Relaxed structures from a DFT study of the I2 stacking fault on (0001) in a random wurtzite Al0.667In0.333N alloy

They can include metastable forms and reference structures, such as a clean host or a free molecule. Learned potentials proposed many of the starting structures, and made any amorphous part.

The alloy (Al48In24N72), relaxed in r2SCAN:
144
Lattice="9.7429 -5.6251 0 0 11.2501 0 -1.6238 -0.9375 15.7405" pbc="T T T"
In 1.671 8.432 0.131
Al 8.073 -2.853 0.218
Al 4.932 8.361 0.219
Al 3.367 0.002 0.339
Al 6.415 -0.029 0.319
In 9.605 -0.005 0.335
In 0.051 0.052 0.291
Al 3.34 5.62 0.338
In 1.661 2.841 0.354
Al 8.007 2.79 0.371
Al 6.48 5.633 0.426
Al 4.924 2.813 0.476
N 4.875 -3.044 2.103
N 8.297 -2.939 2.155
N 6.409 0.123 2.238
N 1.591 8.433 2.23
N 3.251 0.164 2.263
N 7.95 2.71 2.27
N 3.397 5.503 2.252
N 0.093 0.191 2.409
N 4.858 2.834 2.434
N 6.553 5.625 2.368
N 1.667 2.858 2.506
N -0.258 5.5 2.497
In 6.533 -1.925 2.842
Al 8.19 -4.694 2.92
Al 4.842 0.969 2.939
Al 6.491 3.743 2.929
In 1.624 6.469 2.947
Al 4.901 6.499 2.906
In 3.302 -1.869 2.99
Al 7.963 0.945 2.986
Al 1.675 1.008 3.017
Al 0.001 3.663 2.962
Al 3.266 3.766 3.013
In -0.092 9.402 3.005
N 8.309 -4.788 4.801
N 0.106 3.641 4.83
N 6.658 3.689 4.795
N 4.744 6.676 4.815
N 4.803 0.742 4.856
N 1.657 0.923 4.938
N 7.914 1.014 4.934
N 6.325 -1.858 4.956
N 3.11 3.894 4.957
N 1.738 6.706 5.049
N 0.016 9.369 5.145
N 3.211 -1.877 5.166
Al 6.401 -0.062 5.52
Al 1.609 2.773 5.54
In 4.885 2.782 5.518
Al 4.826 -2.815 5.605
In 8.096 -2.846 5.626
Al 0.055 -0.006 5.599
Al 3.196 -0.015 5.56
Al 8.123 2.846 5.599
In -0.006 5.624 5.567
Al 3.252 5.749 5.573
In 6.498 5.657 5.559
Al 1.601 8.462 5.661
N 6.498 -0.251 7.399
N 3.062 0.091 7.431
N 5.039 -2.899 7.502
N -0.045 0.025 7.549
N 1.458 2.708 7.482
N 8.106 3.005 7.515
N 3.313 5.899 7.478
N 1.433 8.364 7.532
N 8.12 -2.856 7.747
N 5.052 2.927 7.658
N 0.199 5.492 7.721
N 6.525 5.703 7.712
In 8.113 0.934 8.139
In 3.176 3.863 8.113
Al -0.005 9.428 8.141
Al 6.519 -1.963 8.23
In 3.235 -1.921 8.174
Al 1.542 0.909 8.153
In 4.872 0.868 8.212
Al -0.029 3.674 8.217
Al 6.568 3.884 8.217
Al 1.67 6.611 8.191
Al 4.927 6.615 8.226
Al 8.143 -4.684 8.271
N 1.652 0.736 10.093
N -0.18 3.647 10.077
N 6.547 3.999 10.093
N 1.775 6.71 10.104
N 0.193 9.447 10.064
N 8.152 -4.675 10.19
N 6.464 -1.935 10.18
N 7.906 0.858 10.238
N 3.191 4.012 10.238
N 4.903 6.644 10.152
N 3.298 -1.933 10.316
N 4.841 0.704 10.344
Al -0.005 -0.028 10.744
In 4.891 2.832 10.735
Al 4.888 -2.816 10.847
Al 8.068 -2.832 10.798
Al 3.219 -0.133 10.834
In 1.582 2.756 10.809
In 8.181 2.87 10.826
In 0.04 5.626 10.809
Al 3.304 5.799 10.799
Al 6.499 5.754 10.762
Al 1.686 8.473 10.81
Al 6.468 -0.14 10.873
N 3.202 -0.235 12.709
N -0.197 -0.101 12.656
N 6.463 5.843 12.677
N 3.279 5.877 12.704
N 4.884 -2.8 12.784
N 8.119 -2.772 12.757
N 6.676 -0.158 12.766
N 4.87 2.804 12.825
N 1.631 8.422 12.758
N 8.307 2.722 12.947
N 1.433 2.893 12.91
N 0.036 5.66 12.971
Al 8.084 -4.618 13.284
Al 3.246 -1.976 13.413
Al 6.487 -1.944 13.402
Al 8.13 0.898 13.428
Al 1.662 6.597 13.394
Al 4.886 6.638 13.394
Al 0.081 9.381 13.366
In 4.895 0.815 13.474
In 1.56 0.856 13.473
Al -0.071 3.822 13.472
In 6.561 3.843 13.494
In 3.21 3.881 13.517
N 7.999 -4.548 15.183
N 0.239 -1.707 15.246
N 6.265 -1.986 15.335
N 7.887 1.044 15.304
N 1.833 6.439 15.293
N 3.256 -1.948 15.405
N 0.123 3.909 15.374
N 4.894 6.49 15.363
N 1.84 0.874 15.586
N 4.826 0.89 15.618
N 6.344 3.681 15.627
N 3.294 3.719 15.667

The alloy (Al48In24N72), relaxed in r2SCAN:
144
Lattice="9.7429 -5.6251 0 0 11.2501 0 0 1.875 15.7357" pbc="T T T"
In 3.346 -0.046 0.213
Al 5.007 -2.853 0.252
Al 8.105 -2.85 0.284
Al 6.545 -0.106 0.275
Al 9.645 -0.026 0.286
In 1.572 2.839 0.288
Al 9.667 5.63 0.311
In 1.511 8.441 0.295
Al 8.045 2.824 0.394
Al 4.966 2.858 0.434
Al 6.546 5.65 0.436
In 3.247 5.658 0.356
N 6.496 -0.255 2.144
N 0.145 5.512 2.205
N 9.612 5.552 2.22
N 5.058 8.281 2.181
N 8.19 -2.851 2.264
N 3.241 -0.033 2.298
N 4.871 3.013 2.337
N 8.05 2.976 2.294
N 1.689 3.001 2.409
N 6.494 5.665 2.404
N 3.276 5.68 2.507
N 1.389 8.322 2.47
Al 6.544 -1.973 2.88
In 8.132 0.914 2.861
Al 0.049 3.739 2.913
Al 8.134 6.552 2.892
In 3.292 9.241 2.945
In 1.558 0.966 3.016
In 4.94 0.958 3.009
Al 3.274 3.831 3.028
Al 6.473 3.812 2.966
Al 9.622 3.784 2.977
Al 1.614 6.487 2.967
Al 4.896 6.568 2.991
N 6.378 -1.779 4.8
N 0.175 3.645 4.795
N 1.729 6.463 4.836
N 8.294 6.502 4.766
N 6.431 3.575 4.878
N 3.267 3.742 4.948
N 9.557 3.839 4.927
N 4.737 6.709 4.942
N 7.944 0.963 4.971
N 3.377 9.513 5.049
N 1.647 0.935 5.154
N 4.842 0.941 5.182
Al 8.033 2.762 5.518
Al 3.233 5.593 5.543
In 6.517 5.616 5.52
In 8.122 -2.792 5.566
Al 6.453 -0.008 5.605
In 9.718 -0.033 5.617
Al 1.673 2.809 5.6
Al 4.818 2.807 5.566
In 1.629 8.445 5.572
Al 4.885 8.556 5.575
Al 0.011 11.289 5.595
Al 3.233 0.023 5.661
N 8.129 2.564 7.395
N 4.684 2.905 7.439
N 3.058 -0.075 7.534
N 6.664 -0.092 7.504
N 1.578 2.839 7.549
N 3.086 5.526 7.491
N 9.727 5.819 7.511
N 4.94 8.711 7.481
N 8.148 -2.739 7.714
N 0.003 5.577 7.74
N 6.677 5.744 7.659
N 1.828 8.306 7.724
Al 1.616 0.99 8.138
In 9.741 3.747 8.135
In 4.806 6.68 8.126
Al 6.552 -1.826 8.232
Al 8.148 0.849 8.223
In 4.862 0.89 8.176
Al 3.163 3.722 8.156
In 6.503 3.682 8.202
Al 1.591 6.489 8.217
Al 8.194 6.695 8.223
Al 3.297 9.426 8.197
Al 0.023 3.751 8.267
N 1.801 1.007 10.061
N 3.269 3.547 10.103
N 1.43 6.463 10.079
N 8.171 6.804 10.096
N 3.396 9.533 10.113
N 6.528 -1.798 10.156
N 8.096 0.872 10.169
N 0.028 3.749 10.182
N 9.53 3.657 10.228
N 4.925 0.876 10.327
N 6.473 3.512 10.333
N 4.828 6.837 10.256
Al 1.603 2.776 10.747
In 6.522 5.632 10.74
Al 8.121 -2.693 10.768
Al 6.532 -0.006 10.839
Al 9.688 -0.046 10.796
Al 3.294 0.052 10.812
Al 4.852 2.684 10.825
In 3.204 5.584 10.783
In 1.663 8.445 10.817
Al 4.923 8.63 10.816
In 0.052 11.285 10.829
Al 8.097 2.662 10.873
N 8.072 -2.616 12.681
N 4.842 2.592 12.7
N 1.406 2.693 12.667
N 4.883 8.737 12.732
N 3.221 0.041 12.763
N 6.556 0.009 12.768
N 9.739 -0.026 12.753
N 8.307 2.632 12.769
N 6.498 5.595 12.83
N 3.045 5.754 12.882
N 0.143 11.099 12.943
N 1.667 8.483 12.98
Al 9.682 -1.866 13.342
Al 4.913 0.828 13.341
Al 6.519 -1.789 13.409
Al 1.612 0.922 13.389
Al 8.162 0.853 13.42
In 3.18 3.708 13.384
Al 1.504 6.63 13.423
Al 3.256 9.487 13.413
In 6.533 3.613 13.503
In 8.182 6.645 13.505
In 4.842 6.711 13.468
Al 0.004 9.291 13.479
N 9.574 -1.973 15.297
N 5.088 0.794 15.259
N 1.457 1.076 15.275
N 1.434 6.706 15.291
N 3.403 9.533 15.313
N 6.55 -1.932 15.38
N 8.125 0.858 15.378
N 9.482 3.654 15.395
N 3.451 3.896 15.482
N 5.069 6.528 15.595
N 8.09 6.548 15.633
N 6.491 3.676 15.675

The alloy (Al48In24N72), relaxed in r2SCAN:
144
Lattice="9.7429 -5.6251 0 0 11.2501 0 1.6238 -0.9375 15.7328" pbc="T T T"
In 4.952 -2.84 0.143
Al 8.184 -2.886 0.209
In 3.272 -0.02 0.306
Al 6.581 -0.012 0.325
Al 9.628 0.009 0.302
Al 1.542 2.792 0.308
Al 1.5 8.434 0.262
Al 9.772 -5.623 0.371
In 4.951 2.85 0.422
Al 8.187 2.798 0.44
Al 6.645 5.639 0.387
In 3.072 5.654 0.352
N 8.124 -3.038 2.095
N 9.634 0.165 2.217
N 1.767 2.708 2.232
N 1.439 8.351 2.182
N 4.842 8.416 2.237
N 9.834 -5.628 2.324
N 6.476 0.158 2.256
N 6.689 5.51 2.292
N 3.327 0.165 2.423
N 8.106 2.832 2.408
N 2.976 5.515 2.515
N 4.919 2.86 2.564
In 9.753 -1.881 2.85
Al 1.695 0.933 2.933
Al 8.065 0.979 2.931
Al 9.737 3.749 2.893
In 4.885 6.448 2.945
Al 8.184 6.508 2.909
In 6.545 -1.872 2.995
Al 4.908 1 3.029
Al 3.242 3.675 2.986
Al 6.528 3.769 3.031
Al 1.454 6.595 2.963
In 3.146 9.375 2.998
N 8.011 -4.568 4.82
N 8.042 0.749 4.85
N 1.813 0.835 4.811
N 9.911 3.692 4.765
N 4.901 0.919 4.949
N 3.357 3.651 4.852
N 1.411 6.654 4.917
N 9.565 -1.843 4.962
N 6.372 3.898 4.973
N 4.995 6.704 5.05
N 3.263 9.361 5.138
N 6.46 -1.876 5.172
Al 9.644 -0.05 5.516
Al 4.863 2.778 5.545
In 8.144 2.786 5.518
In 9.751 -5.601 5.566
Al 8.077 -2.81 5.612
Al 3.303 -0.011 5.596
Al 6.442 -0.013 5.568
In 1.596 2.784 5.616
In 3.239 5.639 5.562
Al 6.51 5.753 5.578
Al 1.625 8.475 5.591
Al 4.851 -2.791 5.66
N 9.748 -0.247 7.392
N 6.315 0.092 7.443
N 8.287 -2.899 7.511
N 3.205 0.02 7.544
N 4.713 2.709 7.492
N 6.563 5.904 7.487
N 4.681 8.364 7.532
N 1.607 8.63 7.505
N 9.773 -5.552 7.717
N 1.624 2.763 7.737
N 8.301 2.931 7.658
N 3.449 5.491 7.718
Al 3.239 -1.824 8.135
In 6.429 3.869 8.125
In 1.623 6.559 8.13
Al 8.178 -4.636 8.235
Al 9.774 -1.962 8.225
In 6.482 -1.924 8.179
Al 4.786 0.908 8.153
In 8.13 0.873 8.213
Al 3.215 3.671 8.211
Al 9.818 3.88 8.221
Al 4.914 6.613 8.196
Al 1.652 0.937 8.263
N 3.428 -1.811 10.053
N 4.887 0.736 10.097
N 3.052 3.633 10.071
N 9.803 3.985 10.093
N 5.008 6.721 10.114
N 8.157 -4.61 10.167
N 9.724 -1.94 10.171
N 1.662 0.93 10.177
N 1.419 6.468 10.221
N 6.548 -1.928 10.33
N 8.11 0.711 10.346
N 6.447 4.03 10.262
Al 9.763 -5.513 10.762
Al 4.917 -2.758 10.813
Al 8.157 -2.81 10.838
Al 3.227 -0.054 10.751
Al 6.473 -0.109 10.807
Al 1.568 2.755 10.8
In 4.824 2.77 10.793
In 8.148 2.839 10.755
In 3.279 5.604 10.816
Al 6.537 5.829 10.813
In 1.685 8.468 10.83
Al 9.739 -0.152 10.875
N 9.736 -5.445 12.671
N 3.024 -0.171 12.673
N 6.459 -0.164 12.671
N 6.487 5.96 12.73
N 4.853 -2.768 12.767
N 8.173 -2.786 12.769
N 9.967 -0.186 12.771
N 1.606 2.761 12.761
N 8.123 2.826 12.855
N 4.666 2.934 12.896
N 1.785 8.266 12.937
N 3.277 5.593 12.973
Al 8.174 -4.611 13.343
Al 6.534 -1.916 13.314
Al 9.78 -1.957 13.433
In 8.191 0.813 13.438
Al 1.601 0.927 13.363
In 4.767 0.882 13.381
Al 4.814 6.662 13.386
Al 3.249 9.318 13.438
Al 3.102 3.747 13.476
In 9.843 3.823 13.528
In 6.446 3.942 13.452
Al 1.67 6.47 13.497
N 6.703 -1.741 15.209
N 1.65 0.87 15.347
N 8.346 6.428 15.251
N 4.679 6.704 15.272
N 9.735 -1.944 15.406
N 11.315 0.898 15.424
N 2.97 3.649 15.394
N 3.102 9.31 15.366
N 4.748 1.079 15.47
N 8.337 0.861 15.572
N 6.639 3.963 15.586
N 9.819 3.715 15.668

The alloy (Al48In24N72), relaxed in r2SCAN:
144
Lattice="9.7429 -5.6251 0 0 11.2501 0 0 -1.875 15.7394" pbc="T T T"
In 3.312 -1.814 0.247
Al 6.562 -1.814 0.185
In 1.576 6.565 0.224
Al 8.06 -4.681 0.301
Al 9.68 -1.873 0.267
In 1.507 0.903 0.336
In 3.28 3.715 0.306
Al 9.62 3.734 0.282
Al 5.017 6.604 0.281
Al 4.963 0.899 0.423
Al 8.09 0.92 0.36
Al 6.525 3.752 0.445
N 6.519 -1.655 2.072
N 8.138 -4.85 2.229
N 0.178 3.824 2.217
N 9.563 3.81 2.185
N 5.086 6.54 2.164
N 8.113 0.922 2.298
N 3.233 -1.643 2.372
N 4.883 0.95 2.386
N 3.276 3.539 2.43
N 6.473 3.708 2.393
N 1.48 6.495 2.367
N 1.578 0.93 2.47
In 8.14 -2.814 2.845
Al 9.733 -5.677 2.902
Al 6.495 0.03 2.902
Al 9.679 -0.008 2.949
Al 1.645 2.776 2.945
Al 8.105 2.782 2.874
In 3.321 5.603 2.932
Al 6.538 5.576 2.911
In 4.934 -2.75 3
Al 3.24 0.107 3.026
Al 4.882 2.783 3.014
In 1.539 8.508 3.017
N 6.439 -0.211 4.83
N 0.175 -0.149 4.787
N 1.747 2.733 4.824
N 8.294 2.714 4.752
N 6.381 5.732 4.826
N 9.572 0.045 4.911
N 7.951 -2.798 4.963
N 3.258 0.012 4.953
N 4.742 2.933 4.972
N 3.396 5.789 5.048
N 4.841 -2.803 5.178
N 1.649 8.435 5.159
Al 8.043 -1.008 5.515
In 6.518 1.828 5.512
Al 6.455 -3.753 5.611
In 9.737 -3.803 5.585
Al 1.673 -0.949 5.617
Al 4.813 -0.939 5.56
Al 3.23 1.847 5.575
In 1.66 4.703 5.58
In 8.115 4.678 5.559
Al 4.889 4.805 5.582
Al 0.017 7.513 5.584
Al 3.237 7.534 5.676
N 8.13 -1.191 7.389
N 4.681 -0.843 7.434
N 6.662 -3.838 7.507
N 3.081 1.771 7.507
N 9.729 2.059 7.506
N 4.937 4.96 7.49
N 3.06 7.424 7.546
N 1.576 -0.917 7.557
N 6.678 1.988 7.647
N 0.006 1.823 7.724
N 1.837 4.55 7.729
N 8.147 4.758 7.707
In 4.807 2.924 8.123
In 0.004 5.61 8.127
Al 1.617 8.486 8.145
In 4.863 -2.859 8.181
Al 8.151 -2.905 8.216
In 6.506 -0.073 8.191
Al 3.158 -0.033 8.162
Al 1.59 2.734 8.224
Al 8.191 2.942 8.213
Al 3.297 5.674 8.212
Al 6.554 5.677 8.229
Al 0.021 -0.001 8.265
N 3.258 -0.214 10.102
N 1.436 2.703 10.088
N 8.161 3.061 10.085
N 3.388 5.779 10.129
N 1.807 8.504 10.072
N 8.093 -2.875 10.167
N 9.539 -0.107 10.219
N 0.026 -0.003 10.184
N 6.528 5.711 10.156
N 4.92 -2.875 10.33
N 6.475 -0.238 10.312
N 4.818 3.082 10.254
In 6.518 1.878 10.727
Al 9.681 -3.796 10.791
Al 6.528 -3.745 10.849
Al 4.853 -1.06 10.806
Al 1.592 -0.984 10.766
In 3.206 1.813 10.799
In 1.659 4.679 10.839
Al 8.117 4.812 10.769
Al 4.927 4.878 10.806
In 0.044 7.531 10.79
Al 3.299 7.546 10.833
Al 8.095 -1.082 10.867
N 9.723 -3.766 12.735
N 1.37 -1.088 12.703
N 4.857 -1.131 12.661
N 8.062 4.904 12.685
N 4.9 4.986 12.709
N 6.549 -3.7 12.792
N 8.305 -1.086 12.76
N 6.497 1.851 12.812
N 3.239 7.519 12.807
N 3.066 1.931 12.909
N 0.127 7.345 12.885
N 1.664 4.683 13.023
Al 9.659 -5.583 13.359
Al 4.914 -2.851 13.369
Al 8.171 -2.848 13.423
In 3.171 -0.131 13.413
Al 1.511 2.797 13.433
In 4.846 2.966 13.439
Al 3.282 5.681 13.423
Al 6.513 5.749 13.403
Al 1.595 8.361 13.402
In 6.528 -0.119 13.513
In 8.181 2.9 13.469
Al 0.002 5.567 13.467
N 9.532 -5.545 15.314
N 5.079 -2.695 15.283
N 1.458 2.666 15.295
N 3.453 5.527 15.315
N 1.428 8.298 15.284
N 6.539 -5.56 15.359
N 8.149 -2.77 15.373
N 9.512 0.071 15.365
N 3.405 -0.206 15.507
N 5.069 2.905 15.566
N 8.067 2.85 15.592
N 6.503 0.018 15.67

The alloy (Al48In24N72), relaxed in r2SCAN:
144
Lattice="9.7429 -5.6251 0 0 11.2501 0 1.6238 0.9375 15.738" pbc="T T T"
In 3.294 -1.854 0.248
Al 6.586 -1.861 0.198
Al 9.635 -1.92 0.256
In 1.474 0.923 0.276
Al 4.968 0.941 0.349
Al 8.102 0.963 0.276
In 3.275 3.737 0.338
In 1.633 6.585 0.269
Al 4.993 6.551 0.308
Al 9.668 3.719 0.351
Al 8.043 6.59 0.354
Al 6.545 3.757 0.455
N 6.691 -1.943 2.093
N 8.169 1.118 2.146
N 9.757 -2.072 2.193
N 4.872 1.125 2.24
N 4.919 6.376 2.215
N 9.721 3.738 2.302
N 8.075 6.537 2.325
N 1.4 1.015 2.386
N 6.504 3.765 2.404
N 1.836 6.656 2.439
N 3.087 9.327 2.377
N 3.23 3.743 2.479
Al 8.149 -2.87 2.879
In 9.783 -0.042 2.878
Al 1.623 2.794 2.937
Al 8.113 2.828 2.921
Al 3.333 5.593 2.941
Al 9.68 5.592 2.907
In 4.925 8.394 2.898
In 6.545 0.016 2.974
In 3.187 0.086 3.025
Al 4.877 2.871 3.002
Al 6.487 5.609 2.956
Al 1.55 8.462 3.005
N 7.998 -2.701 4.799
N 8.059 2.599 4.846
N 1.803 2.699 4.818
N 9.877 5.528 4.782
N 3.42 5.555 4.817
N 4.887 2.797 4.935
N 6.356 5.757 4.922
N 9.581 0.009 4.99
N 1.444 8.508 4.952
N 5.014 8.601 5.015
N 3.268 0.006 5.166
N 6.459 -0.003 5.157
Al 9.662 1.806 5.531
In 8.11 4.638 5.521
In 9.736 -3.742 5.551
Al 8.078 -0.943 5.608
Al 3.296 1.87 5.626
Al 6.438 1.857 5.557
Al 4.873 4.647 5.56
In 1.647 4.669 5.593
In 3.281 7.522 5.575
Al 6.507 7.62 5.558
Al 1.624 10.344 5.598
Al 4.854 -0.906 5.667
N 9.748 1.626 7.404
N 6.304 1.961 7.433
N 4.681 -1.016 7.538
N 8.281 -1.025 7.505
N 4.711 4.578 7.495
N 6.558 7.773 7.471
N 1.609 10.506 7.515
N 3.201 1.899 7.564
N 9.768 -3.673 7.701
N 1.633 4.643 7.729
N 8.291 4.801 7.654
N 3.461 7.363 7.723
Al 3.242 0.05 8.146
In 6.424 5.743 8.124
In 1.628 8.428 8.125
Al 8.175 -2.76 8.223
In 6.483 -0.052 8.185
Al 9.772 -0.092 8.218
In 8.122 2.74 8.201
Al 4.785 2.778 8.166
Al 3.219 5.547 8.222
Al 9.81 5.761 8.205
Al 4.919 8.487 8.206
Al 1.643 2.815 8.264
N 8.15 -2.726 10.15
N 3.433 0.065 10.072
N 4.884 2.602 10.109
N 3.061 5.517 10.084
N 9.788 5.878 10.073
N 5.012 8.593 10.123
N 9.715 -0.063 10.171
N 1.648 2.811 10.185
N 1.423 8.336 10.218
N 6.545 -0.063 10.332
N 8.098 2.58 10.328
N 6.438 5.894 10.251
In 8.148 4.706 10.722
Al 9.736 -3.628 10.766
Al 4.924 -0.892 10.836
Al 6.475 1.749 10.814
Al 3.214 1.828 10.764
Al 1.563 4.645 10.791
In 4.826 4.631 10.806
In 3.284 7.491 10.836
Al 6.551 7.69 10.799
In 1.663 10.351 10.792
Al 8.15 -0.936 10.854
Al 9.726 1.733 10.866
N 9.676 -3.546 12.678
N 2.99 1.723 12.699
N 6.474 1.673 12.674
N 1.604 4.674 12.737
N 6.527 7.792 12.693
N 4.867 -0.92 12.812
N 8.169 -0.895 12.803
N 9.943 1.73 12.761
N 8.146 4.695 12.806
N 4.682 4.759 12.917
N 1.751 10.165 12.884
N 3.295 7.493 13.016
Al 1.523 2.85 13.338
Al 8.13 -2.707 13.408
Al 3.223 -0.078 13.401
Al 6.539 -0.047 13.391
Al 9.791 -0.035 13.421
In 4.785 2.697 13.398
In 6.474 5.778 13.435
Al 4.915 8.484 13.409
In 8.157 2.716 13.458
Al 3.126 5.617 13.459
In 9.824 5.719 13.524
Al 1.652 8.386 13.465
N 11.112 -2.746 15.269
N 6.706 0.098 15.334
N 3.051 5.489 15.34
N 5.104 8.318 15.282
N 3.059 11.112 15.286
N 8.138 -2.789 15.369
N 9.759 0.046 15.365
N 11.196 2.893 15.36
N 5.005 2.636 15.49
N 8.136 2.857 15.601
N 6.705 5.689 15.552
N 9.735 5.667 15.67

The alloy (Al48In24N72), relaxed in r2SCAN:
144
Lattice="9.7429 -5.6251 0 0 11.2501 0 -1.6238 0.9375 15.7373" pbc="T T T"
Al 6.548 -1.883 0.232
In 3.338 -1.839 0.201
In 1.608 6.533 0.223
Al 9.634 -1.901 0.281
Al 8.138 0.944 0.333
In 1.495 0.955 0.3
Al 4.977 0.951 0.32
Al 9.635 3.718 0.286
Al 8.007 6.608 0.273
In 3.26 3.748 0.426
Al 6.541 3.756 0.436
Al 4.956 6.596 0.371
N 6.519 -2.056 2.175
N 4.896 1.128 2.189
N -0.022 3.727 2.231
N 7.911 6.648 2.168
N -0.158 9.283 2.194
N 3.44 -1.924 2.31
N 8.327 0.994 2.259
N 4.851 6.547 2.347
N 1.562 1.146 2.416
N 6.474 3.742 2.357
N 1.674 6.339 2.359
N 3.251 3.777 2.594
Al 8.137 -2.848 2.834
In 6.542 -0.033 2.862
Al 8.066 2.797 2.936
Al 0.051 5.548 2.879
Al 6.468 5.612 2.871
In 1.637 8.39 2.922
Al 4.933 8.387 2.926
In 3.275 0.062 3.049
Al 4.878 2.831 2.982
Al 1.583 2.906 3.037
Al 3.266 5.631 3.037
In -0.139 11.268 2.987
N 8.327 -2.949 4.728
N 6.672 5.538 4.75
N 4.785 -2.704 4.841
N 0.152 5.511 4.768
N 4.828 2.6 4.896
N 7.97 2.853 4.901
N 6.349 0.005 4.978
N 1.624 2.812 4.964
N 3.126 5.775 4.985
N 1.758 8.594 5.037
N 0.015 11.229 5.134
N 3.216 0.006 5.219
In 6.528 -3.746 5.55
Al 6.437 1.798 5.53
In 4.899 4.653 5.521
In 8.141 -0.996 5.576
Al 4.844 -0.938 5.624
Al 0.051 1.852 5.6
Al 3.189 1.873 5.586
Al 1.621 4.652 5.566
Al 8.134 4.694 5.582
In 0.041 7.478 5.567
Al 3.272 7.636 5.581
Al 1.603 -0.912 5.677
N 6.519 1.625 7.401
N 5.043 -1.019 7.517
N -0.052 1.891 7.547
N 3.058 1.975 7.455
N 1.458 4.585 7.497
N 8.104 4.871 7.504
N 3.313 7.786 7.488
N 1.427 10.237 7.546
N 6.53 -3.676 7.701
N 8.132 -0.992 7.716
N 5.055 4.806 7.653
N 0.216 7.355 7.717
Al -0.011 0.05 8.147
In 8.135 2.8 8.132
In 3.182 5.745 8.108
Al 4.934 -2.757 8.225
Al 6.534 -0.091 8.217
In 3.235 -0.048 8.179
In 4.889 2.744 8.197
Al 1.53 2.782 8.163
Al -0.031 5.544 8.222
Al 6.568 5.758 8.212
Al 1.67 8.489 8.207
Al 8.143 -2.814 8.266
N 0.182 0.07 10.074
N 1.63 2.605 10.107
N -0.191 5.515 10.082
N 6.539 5.876 10.084
N 1.759 8.595 10.124
N 8.144 -2.813 10.185
N 4.903 -2.725 10.15
N 6.471 -0.061 10.165
N 7.92 2.711 10.224
N 3.193 5.898 10.234
N 3.295 -0.059 10.331
N 4.854 2.583 10.325
In 4.888 4.707 10.732
Al 6.488 -3.624 10.767
Al 8.055 -0.98 10.794
Al 1.674 -0.889 10.835
Al 4.904 -0.932 10.845
Al -0.033 1.832 10.77
Al 3.227 1.756 10.809
In 1.586 4.637 10.794
In 8.163 4.725 10.796
In 0.038 7.486 10.839
Al 3.3 7.688 10.793
Al 6.477 1.73 10.866
N 6.424 -3.533 12.681
N 8.091 -0.95 12.738
N -0.257 1.73 12.707
N 3.228 1.688 12.669
N 3.266 7.788 12.687
N 1.617 -0.916 12.816
N 4.921 -0.891 12.787
N 6.692 1.72 12.76
N 4.864 4.693 12.822
N 8.25 4.541 12.893
N 1.441 4.771 12.898
N 0.041 7.485 13.017
Al 8.02 -2.768 13.347
Al 4.86 -2.698 13.394
Al 3.301 -0.035 13.372
Al 6.533 -0.04 13.436
In 1.541 2.718 13.397
Al -0.121 5.6 13.448
Al 1.659 8.482 13.408
Al -0.024 11.183 13.413
In 4.921 2.709 13.474
Al 8.14 2.753 13.455
In 6.561 5.721 13.482
In 3.209 5.792 13.486
N 4.846 -2.775 15.341
N 7.869 -2.734 15.282
N 3.483 0.12 15.297
N 7.941 2.878 15.343
N -0.19 5.441 15.317
N 1.828 8.313 15.285
N -0.18 11.131 15.312
N 6.49 0.032 15.403
N 1.774 2.674 15.484
N 4.929 2.847 15.624
N 3.434 5.723 15.617
N 6.466 5.678 15.616
